Relaxed structures: P-3m1 CaCd2Sb2(10-11) on I41/a ZrGeO4(103)

1 cell of CaCd2Sb2(10-11) on 1 of ZrGeO4(103), with [1-210] along [010]; the film is strained by +4.9% and +4.3% in the plane and −2.6% along its normal. The learned potential PET-MAD placed the film on the substrate, for up to three pairs of terminations. DFT then relaxed up to 6 Å on each side of the interface, with the rest of the substrate held and the rest of the film rigid, and the same atoms of each slab alone.

The interface (7 Ca, 14 Cd, 14 Ge, 56 O, 14 Sb and 14 Zr atoms), relaxed in r2SCAN+rVV10:
119
Lattice="4.8685 0 0 -2.4343 9.0096 0 0 0 56" pbc="T T F"
O 3.102 4.748 6.546
O -0.911 8.012 6.849
Zr 2.587 6.506 7.209
O 0.776 2.121 7.779
Zr 2.317 3.281 7.843
O 1.079 5.081 7.879
Ge -0.068 8.762 8.214
O 3.209 1.317 8.274
O 1.293 7.638 8.466
O -1.337 6.312 8.959
O -0.948 3.691 9.181
Ge 0.008 5.158 9.25
O -1.309 8.928 9.485
Zr -0.003 1.748 9.68
O 1.507 3.346 9.859
O 0.831 5.922 10.591
Zr 2.431 7.33 10.557
O 3.719 0.071 10.715
Ge 2.469 3.753 11.298
O 3.277 5.332 11.339
O 3.72 2.534 11.462
O 1.123 1.428 11.689
Ge 2.446 0.288 11.937
O -0.838 7.73 11.887
O 1.137 3.952 12.438
O 1.594 7.182 12.631
Zr 0 5.752 12.668
O 3.275 0.804 13.419
Zr 0 2.234 13.381
O 3.732 4.034 13.611
Ge 2.434 7.725 14.094
O 0.84 0.276 14.15
O -1.137 6.536 14.305
O 1.137 5.396 14.595
O 1.594 2.647 14.75
Ge 2.434 4.207 14.807
O 1.137 7.898 15.289
Zr 2.434 0.689 15.52
O 4.028 2.119 15.482
Zr 0 6.18 16.232
O 3.275 4.75 16.27
O -1.137 7.981 16.463
Ge 0 2.662 16.945
O 0.84 4.222 17.002
O 1.297 1.473 17.157
O 3.571 0.333 17.447
O 1.594 6.594 17.602
Ge 2.434 8.153 17.658
O 3.571 2.835 18.141
O -0.84 6.065 18.333
Zr 2.434 4.635 18.371
Zr 2.434 1.117 19.084
O -1.594 8.697 19.121
O 1.297 2.917 19.314
Ge 0 6.608 19.797
O 0.84 8.168 19.853
O 1.297 5.419 20.008
O 3.571 4.279 20.298
O 4.028 1.53 20.453
Ge 0 3.09 20.509
O -1.311 6.769 20.964
O 1.595 1.008 21.173
Zr 2.442 8.574 21.195
Zr 2.439 5.058 21.948
O 0.845 3.62 21.981
O 1.309 6.856 22.192
Ge 2.431 1.547 22.636
O 3.738 0.366 22.817
O 3.264 3.101 22.766
O -1.276 8.194 23.078
O -0.837 5.453 23.267
Ge 0.008 6.993 23.388
O 1.138 1.674 23.836
Zr 0.026 3.493 24.122
O 1.535 4.992 24.118
Zr 2.446 8.906 24.65
O 0.709 7.676 24.855
O 3.724 1.68 25.115
O -1.83 7.034 25.524
O -1.001 4.413 25.692
Ge 2.363 5.371 25.652
O 1.312 3.228 25.999
O 1.281 0.434 26.233
Ge 2.363 1.847 26.258
Ca -0.232 7.532 26.927
Cd -0.357 3.89 27.732
Sb 1.909 5.468 28.328
Sb 3.628 1.268 28.558
Cd 1.422 2.69 29.556
Cd 1.139 6.687 30.928
Sb -1.288 8.119 31.479
Ca 3.586 1.375 31.854
Sb 1.107 3.852 32.099
Cd -1.31 5.317 32.768
Cd -1.305 8.647 34.302
Sb 3.564 1.089 34.967
Ca 1.128 3.478 35.274
Sb -1.308 5.858 35.579
Cd 1.125 7.311 36.239
Cd 3.564 1.632 37.773
Sb 1.13 3.083 38.439
Ca -1.306 5.472 38.745
Sb 1.126 7.852 39.051
Cd 1.125 0.296 39.711
Cd 1.129 3.626 41.245
Sb -1.305 5.077 41.91
Ca 1.128 7.466 42.217
Sb 1.126 0.837 42.522
Cd 3.559 2.29 43.182
Cd -1.305 5.62 44.717
Sb 1.129 7.071 45.382
Ca 1.132 0.472 45.717
Sb 3.566 2.842 45.953
Cd 1.133 4.333 46.702
Cd 1.137 7.98 48.048
Sb 1.135 0.213 49.037
Ca 3.566 2.588 49.045
Sb 1.138 4.834 49.503
Cd -1.295 6.373 49.476

The slab of I41/a ZrGeO4(103) alone (14 Ge, 56 O and 14 Zr atoms), relaxed in r2SCAN+rVV10:
84
Lattice="4.8685 0 0 -2.4343 9.0096 0 0 0 33.6" pbc="T T F"
O 3.102 4.748 6.907
O -0.911 8.012 7.21
Zr 2.587 6.506 7.57
O 0.776 2.121 8.14
Zr 2.317 3.281 8.204
O 1.079 5.081 8.239
O 3.209 1.317 8.634
Ge -0.068 8.762 8.574
O 1.293 7.638 8.826
O -1.337 6.312 9.319
O -0.948 3.691 9.542
Ge 0.008 5.158 9.61
O -1.309 8.928 9.845
Zr -0.003 1.748 10.04
O 1.507 3.346 10.22
Zr 2.431 7.33 10.917
O 0.831 5.922 10.952
O 3.719 0.071 11.076
Ge 2.469 3.753 11.659
O 3.277 5.332 11.699
O 3.72 2.534 11.823
O 1.123 1.428 12.05
O -0.838 7.73 12.247
Ge 2.446 0.288 12.298
O 1.137 3.952 12.799
Zr 0 5.752 13.029
O 1.594 7.182 12.991
Zr 0 2.234 13.742
O 3.275 0.804 13.779
O 3.732 4.034 13.972
O 0.84 0.276 14.511
Ge 2.434 7.725 14.454
O -1.137 6.536 14.666
O 1.137 5.396 14.956
O 1.594 2.647 15.111
Ge 2.434 4.207 15.167
O 1.137 7.898 15.65
O 4.028 2.119 15.843
Zr 2.434 0.689 15.88
O 3.275 4.75 16.631
Zr 0 6.18 16.593
O -1.137 7.981 16.823
Ge 0 2.662 17.306
O 0.84 4.222 17.362
O 1.297 1.473 17.517
O 3.571 0.333 17.807
O 1.594 6.594 17.962
Ge 2.434 8.153 18.019
O 3.571 2.835 18.501
Zr 2.434 4.635 18.731
O -0.84 6.065 18.694
Zr 2.434 1.117 19.444
O -1.594 8.697 19.482
O 1.297 2.917 19.674
Ge 0 6.608 20.157
O 0.84 8.168 20.213
O 1.297 5.419 20.369
O 3.571 4.279 20.659
O 4.028 1.53 20.814
Ge 0 3.09 20.87
O -1.309 6.787 21.333
O 1.602 0.978 21.592
Zr 2.423 8.568 21.605
O 0.891 3.572 22.311
Zr 2.433 5.084 22.284
O 1.267 6.881 22.504
Ge 2.526 1.552 22.968
O 3.323 3.115 23.103
O 3.815 0.401 23.243
O -0.808 5.458 23.592
O -1.388 8.14 23.553
Ge 0 7.024 23.742
O 1.361 1.749 24.341
O 1.606 4.966 24.32
Zr 0.046 3.554 24.441
O 0.604 7.718 25.198
Zr 2.411 8.644 25.289
O 3.845 1.634 25.62
Ge 2.518 5.11 25.847
O -0.802 4.373 25.995
Ge 2.175 1.842 26.056
O 2.75 6.779 26.209
O 1.608 3.507 26.369
O 1.254 0.543 26.691

The strained slab of P-3m1 CaCd2Sb2(10-11) alone (7 Ca, 14 Cd and 14 Sb atoms), relaxed in r2SCAN+rVV10:
35
Lattice="4.8685 0 0 -2.4343 9.0096 0 0 0 34.56" pbc="T T F"
Sb 1.165 6.118 6.498
Cd 3.599 4.582 6.583
Sb 3.596 1.73 6.957
Ca -1.271 8.372 6.985
Cd 1.164 2.963 7.958
Cd 1.169 6.556 9.323
Sb -1.264 8.071 10.063
Ca 3.601 1.437 10.287
Sb 1.164 3.83 10.655
Cd -1.269 5.318 11.298
Cd -1.264 8.648 12.832
Sb 3.605 1.089 13.497
Ca 1.169 3.478 13.804
Sb -1.267 5.858 14.109
Cd 1.166 7.312 14.769
Cd 3.604 1.632 16.303
Sb 1.17 3.083 16.969
Ca -1.265 5.472 17.275
Sb 1.167 7.852 17.581
Cd 1.166 0.296 18.241
Cd 1.17 3.626 19.775
Sb -1.264 5.077 20.44
Ca 1.169 7.466 20.747
Sb 1.167 0.837 21.052
Cd 3.6 2.29 21.712
Cd -1.264 5.62 23.247
Sb 1.17 7.071 23.912
Ca 1.173 0.472 24.247
Sb 3.607 2.843 24.483
Cd 1.174 4.334 25.232
Cd 1.178 7.98 26.578
Sb 1.175 0.213 27.567
Ca 3.607 2.589 27.575
Sb 1.179 4.834 28.033
Cd -1.254 6.373 28.006

The interface (7 Ca, 14 Cd, 14 Ge, 56 O, 14 Sb and 14 Zr atoms), relaxed in r2SCAN+rVV10:
119
Lattice="4.8685 0 0 -2.4343 9.0096 0 0 0 57.6" pbc="T T F"
O 3.381 2.499 7.26
O 1.854 8.658 7.343
O 3.113 5.143 7.704
Ge 4.377 1.259 7.915
O -0.68 8.025 8.246
Zr 2.504 6.894 8.333
O 0.867 1.992 8.805
Zr 2.452 3.541 8.752
O 1.095 5.18 9.015
O 3.395 1.217 9.564
Ge -0.007 8.71 9.661
O 1.329 7.601 9.978
O -0.881 3.722 10.227
O -1.358 6.411 10.209
Ge -0.009 5.275 10.352
O 1.15 0.028 10.826
O 1.592 3.244 11.008
Zr 0.038 1.829 11.071
O 0.825 5.813 11.823
Zr 2.407 7.275 11.817
O 3.738 0.113 12.022
Ge 2.424 3.774 12.484
O 3.257 5.328 12.582
O 3.732 2.59 12.7
O 1.137 1.45 12.989
O -0.84 7.711 13.145
Ge 2.434 0.261 13.201
O 1.137 3.952 13.684
Zr 0 5.752 13.914
O 1.594 7.182 13.876
Zr 0 2.234 14.627
O 3.275 0.804 14.664
O 3.732 4.034 14.857
Ge 2.434 7.725 15.339
O 0.84 0.276 15.396
O -1.137 6.536 15.551
O 1.137 5.396 15.841
O 1.594 2.647 15.996
Ge 2.434 4.207 16.052
O 1.137 7.898 16.535
O 4.028 2.119 16.727
Zr 2.434 0.689 16.765
O 3.275 4.75 17.515
Zr 0 6.18 17.478
O -1.137 7.981 17.708
Ge 0 2.662 18.191
O 0.84 4.222 18.247
O 1.297 1.473 18.402
O 3.571 0.333 18.692
O 1.594 6.594 18.847
Ge 2.434 8.153 18.903
O 3.571 2.835 19.386
Zr 2.434 4.635 19.616
O -0.84 6.065 19.579
Zr 2.434 1.117 20.329
O -1.594 8.697 20.367
O 1.297 2.917 20.559
Ge 0 6.608 21.042
O 0.84 8.168 21.098
O 1.297 5.419 21.253
O 3.566 4.271 21.563
O 4.04 1.53 21.682
Ge 0.003 3.092 21.75
O -1.315 6.771 22.207
O 1.609 1.01 22.418
Zr 2.455 8.572 22.44
O 0.863 3.583 23.22
Zr 2.428 5.061 23.21
O 1.314 6.867 23.479
Ge 2.436 1.542 23.879
O 3.289 3.095 23.965
O 3.821 0.451 24.095
O -1.245 8.268 24.295
O -0.839 5.473 24.504
Ge -0.022 7.028 24.653
O 1.31 1.699 25.205
Zr -0.028 3.424 25.308
O 1.561 4.841 25.418
Zr 2.43 8.996 25.903
O 0.735 7.78 26.058
O 4.215 1.743 26.59
O -1.735 7.068 26.678
O -1.012 4.289 26.881
Ge 2.468 5.415 26.872
Cd -0.148 7.337 28.204
Ca 3.903 2.755 28.565
Sb 1.246 5.139 29.141
Sb 1.587 0.708 29.414
Cd 1.736 8.235 30.241
Cd 1.979 4.804 31.942
Sb -0.503 3.279 32.282
Ca 1.846 0.959 32.62
Sb 1.823 7.595 32.981
Cd -0.581 6.083 33.6
Cd -0.576 2.753 35.135
Sb 1.858 1.302 35.8
Ca 1.857 7.923 36.106
Sb -0.579 5.543 36.412
Cd 1.854 4.089 37.072
Cd 1.858 0.759 38.606
Sb 1.858 8.318 39.271
Ca -0.577 5.929 39.578
Sb 1.855 3.549 39.883
Cd 4.288 2.095 40.544
Cd 1.858 7.775 42.078
Sb -0.576 6.324 42.743
Ca 1.857 3.935 43.05
Sb 4.289 1.554 43.355
Cd 1.853 0.101 44.015
Cd -0.576 5.781 45.549
Sb 1.858 4.33 46.215
Ca 4.295 1.919 46.55
Sb -0.574 8.558 46.786
Cd 1.862 7.067 47.535
Cd 1.866 3.421 48.881
Sb -0.571 2.178 49.869
Ca -0.574 8.812 49.878
Cd -0.566 5.027 50.309
Sb 1.867 6.566 50.336

The slab of I41/a ZrGeO4(103) alone (14 Ge, 56 O and 14 Zr atoms), relaxed in r2SCAN+rVV10:
84
Lattice="4.8685 0 0 -2.4343 9.0096 0 0 0 33.6" pbc="T T F"
O 3.381 2.499 6.934
O 1.854 8.658 7.017
O 3.113 5.143 7.378
Ge 4.377 1.259 7.589
O -0.68 8.025 7.92
Zr 2.504 6.894 8.007
Zr 2.452 3.541 8.425
O 0.867 1.992 8.478
O 1.095 5.18 8.689
O 3.395 1.217 9.238
Ge -0.007 8.71 9.334
O 1.329 7.601 9.652
O -0.881 3.722 9.901
O -1.358 6.411 9.883
Ge -0.009 5.275 10.026
O 1.15 0.028 10.499
Zr 0.038 1.829 10.745
O 1.592 3.244 10.682
O 0.825 5.813 11.497
Zr 2.407 7.275 11.49
O 3.738 0.113 11.696
Ge 2.424 3.774 12.158
O 3.257 5.328 12.256
O 3.732 2.59 12.373
O 1.137 1.45 12.663
O -0.84 7.711 12.818
Ge 2.434 0.261 12.875
O 1.137 3.952 13.357
O 1.594 7.182 13.55
Zr 0 5.752 13.587
O 3.275 0.804 14.338
Zr 0 2.234 14.3
O 3.732 4.034 14.53
Ge 2.434 7.725 15.013
O 0.84 0.276 15.069
O -1.137 6.536 15.224
O 1.137 5.396 15.514
O 1.594 2.647 15.669
Ge 2.434 4.207 15.726
O 1.137 7.898 16.209
Zr 2.434 0.689 16.439
O 4.028 2.119 16.401
O 3.275 4.75 17.189
Zr 0 6.18 17.151
O -1.137 7.981 17.382
Ge 0 2.662 17.864
O 0.84 4.222 17.921
O 1.297 1.473 18.076
O 3.571 0.333 18.366
O 1.594 6.594 18.521
Ge 2.434 8.153 18.577
O 3.571 2.835 19.06
Zr 2.434 4.635 19.29
O -0.84 6.065 19.252
Zr 2.434 1.117 20.003
O -1.594 8.697 20.04
O 1.297 2.917 20.233
Ge 0 6.608 20.715
O 0.84 8.168 20.772
O 1.297 5.419 20.927
O 4.043 1.534 21.341
O 3.564 4.255 21.25
Ge 0.015 3.084 21.445
O -1.299 6.749 21.899
O 1.607 1.054 22.098
Zr 2.462 8.594 22.109
O 0.855 3.609 22.917
Zr 2.396 5.032 22.863
O 1.282 6.836 23.095
Ge 2.448 1.587 23.57
O 3.794 0.446 23.714
O 3.321 3.136 23.706
O -1.325 8.272 23.94
Ge 0.007 7.162 24.266
O -0.96 5.643 24.36
O 1.347 1.673 24.909
O 1.573 4.872 25.118
Zr -0.017 3.313 25.181
Zr 2.366 8.974 25.601
O 0.679 7.849 25.68
Ge 2.929 5.595 26.014
O 4.189 1.72 26.217
O -1.85 7.206 26.576
O -0.939 4.358 26.665

The interface (7 Ca, 14 Cd, 14 Ge, 56 O, 14 Sb and 14 Zr atoms), relaxed in r2SCAN+rVV10:
119
Lattice="4.8685 0 0 -2.4343 9.0096 0 0 0 56" pbc="T T F"
O 1.127 6.387 6.64
O 1.068 3.535 7.05
O 3.448 2.549 7.24
O 1.877 8.824 7.187
Ge 0.282 5.041 7.265
O -1.394 5.198 7.711
Ge 4.465 1.339 7.877
Zr 2.415 7.05 8.11
O -0.736 8.157 8.154
Zr 2.338 3.334 8.688
O 0.891 1.807 8.979
O 1.112 5.206 9.024
O 3.362 1.276 9.515
Ge -0.042 8.755 9.591
O 1.35 7.68 9.837
O -1.36 6.453 10.121
O -0.851 3.711 10.165
Ge -0.081 5.28 10.368
O 1.177 -0.001 10.845
O 1.604 3.235 10.981
Zr 0.035 1.809 11.052
Zr 2.428 7.292 11.729
O 0.836 5.842 11.763
O 3.732 0.088 11.965
Ge 2.434 3.779 12.448
O 3.275 5.339 12.504
O 3.732 2.59 12.659
O 1.137 1.45 12.949
O -0.84 7.711 13.104
Ge 2.434 0.261 13.161
O 1.137 3.952 13.643
O 1.594 7.182 13.836
Zr 0 5.752 13.873
O 3.275 0.804 14.624
Zr 0 2.234 14.586
O 3.732 4.034 14.816
Ge 2.434 7.725 15.299
O 0.84 0.276 15.355
O -1.137 6.536 15.51
O 1.137 5.396 15.8
O 1.594 2.647 15.955
Ge 2.434 4.207 16.012
O 1.137 7.898 16.494
Zr 2.434 0.689 16.725
O 4.028 2.119 16.687
Zr 0 6.18 17.437
O 3.275 4.75 17.475
O -1.137 7.981 17.668
Ge 0 2.662 18.15
O 0.84 4.222 18.207
O 1.297 1.473 18.362
O 3.571 0.333 18.652
O 1.594 6.594 18.807
Ge 2.434 8.153 18.863
O 3.571 2.835 19.346
O -0.84 6.065 19.538
Zr 2.434 4.635 19.576
Zr 2.434 1.117 20.289
O -1.594 8.697 20.326
O 1.297 2.917 20.519
Ge 0 6.588 21.011
O 0.836 8.157 21.051
O 1.307 5.422 21.229
O 3.59 4.308 21.497
O 4.026 1.524 21.62
Ge -0.019 3.092 21.688
O -1.275 6.793 22.226
O 1.577 0.988 22.408
Zr 2.434 8.559 22.401
O 0.894 3.553 23.133
Zr 2.434 5.078 23.211
O 1.308 6.891 23.369
Ge 2.428 1.638 23.807
O 3.361 3.124 23.815
O 3.72 0.434 24.004
O -1.275 8.229 24.452
O -0.795 5.525 24.605
Ge 0.068 7.075 24.619
O 1.288 1.785 25.154
Zr 0.064 3.586 25.192
O 1.683 4.78 25.178
Zr 4.768 0.233 25.83
O 0.993 7.619 26.009
O 3.913 1.978 26.284
Cd 2.406 5.855 27.144
Sb 0.026 4.577 28.147
Ca 2.787 2.149 28.204
Sb -1.928 8.669 28.623
Cd 0.469 7.238 29.298
Cd 0.208 3.862 30.932
Sb 2.651 2.356 31.465
Ca -2.14 9.003 31.781
Sb 0.316 6.651 32.096
Cd 2.726 5.15 32.742
Cd 2.73 1.82 34.276
Sb 0.296 0.369 34.942
Ca 0.295 6.99 35.248
Sb 2.727 4.61 35.554
Cd 0.291 3.156 36.214
Cd -2.138 8.836 37.748
Sb 0.296 7.385 38.413
Ca 2.729 4.996 38.72
Sb 0.293 2.616 39.025
Cd 2.726 1.162 39.685
Cd 0.296 6.842 41.22
Sb 2.73 5.391 41.885
Ca 0.295 3.002 42.191
Sb 2.727 0.622 42.497
Cd -2.143 8.178 43.157
Cd 2.73 4.848 44.691
Sb 0.296 3.397 45.356
Ca 2.733 0.986 45.692
Sb 2.733 7.625 45.928
Cd 0.3 6.134 46.677
Cd 0.304 2.488 48.023
Sb 2.736 1.245 49.011
Ca 2.733 7.879 49.02
Cd 2.741 4.095 49.451
Sb 0.305 5.633 49.478

The slab of I41/a ZrGeO4(103) alone (14 Ge, 56 O and 14 Zr atoms), relaxed in r2SCAN+rVV10:
84
Lattice="4.8685 0 0 -2.4343 9.0096 0 0 0 33.6" pbc="T T F"
O 1.127 6.387 6.914
O 1.068 3.535 7.324
O 3.448 2.549 7.514
Ge 0.282 5.041 7.539
O 1.877 8.824 7.461
O -1.394 5.198 7.985
Ge 4.465 1.339 8.151
Zr 2.415 7.05 8.384
O -0.736 8.157 8.428
Zr 2.338 3.334 8.962
O 0.891 1.807 9.253
O 1.112 5.206 9.298
O 3.362 1.276 9.789
Ge -0.042 8.755 9.865
O 1.35 7.68 10.111
O -0.851 3.711 10.439
O -1.36 6.453 10.395
Ge -0.081 5.28 10.643
O 1.177 -0.001 11.12
Zr 0.035 1.809 11.326
O 1.604 3.235 11.255
O 0.836 5.842 12.037
Zr 2.428 7.292 12.003
O 3.732 0.088 12.239
Ge 2.434 3.779 12.722
O 3.275 5.339 12.778
O 3.732 2.59 12.933
O 1.137 1.45 13.223
Ge 2.434 0.261 13.435
O -0.84 7.711 13.378
O 1.137 3.952 13.917
Zr 0 5.752 14.147
O 1.594 7.182 14.11
O 3.275 0.804 14.898
Zr 0 2.234 14.86
O 3.732 4.034 15.09
O 0.84 0.276 15.629
Ge 2.434 7.725 15.573
O -1.137 6.536 15.784
O 1.137 5.396 16.075
O 1.594 2.647 16.23
Ge 2.434 4.207 16.286
O 1.137 7.898 16.769
Zr 2.434 0.689 16.999
O 4.028 2.119 16.961
O 3.275 4.75 17.749
Zr 0 6.18 17.711
O -1.137 7.981 17.942
Ge 0 2.662 18.424
O 0.84 4.222 18.481
O 1.297 1.473 18.636
O 3.571 0.333 18.926
O 1.594 6.594 19.081
Ge 2.434 8.153 19.137
O 3.571 2.835 19.62
Zr 2.434 4.635 19.85
O -0.84 6.065 19.812
Zr 2.434 1.117 20.563
O -1.594 8.697 20.6
O 1.297 2.917 20.793
Ge -0.011 6.58 21.297
O 0.84 8.146 21.337
O 1.305 5.433 21.536
O 3.591 4.339 21.769
O 4.022 1.542 21.898
Ge -0.031 3.117 21.941
O -1.284 6.801 22.517
O 1.603 0.947 22.64
Zr 2.439 8.548 22.678
O 0.938 3.512 23.377
Zr 2.433 5.123 23.556
O 1.298 6.946 23.736
Ge 2.429 1.708 23.985
O 3.387 3.173 24.055
O 3.774 0.551 24.274
O -1.295 8.235 24.756
O -0.78 5.547 24.951
Ge 0.064 7.109 25.011
O 1.353 1.781 25.351
Zr 0.12 3.578 25.397
O 1.651 4.758 25.452
Zr 4.713 0.346 26.035
O 0.898 7.858 26.378
O 4.211 2.106 26.689
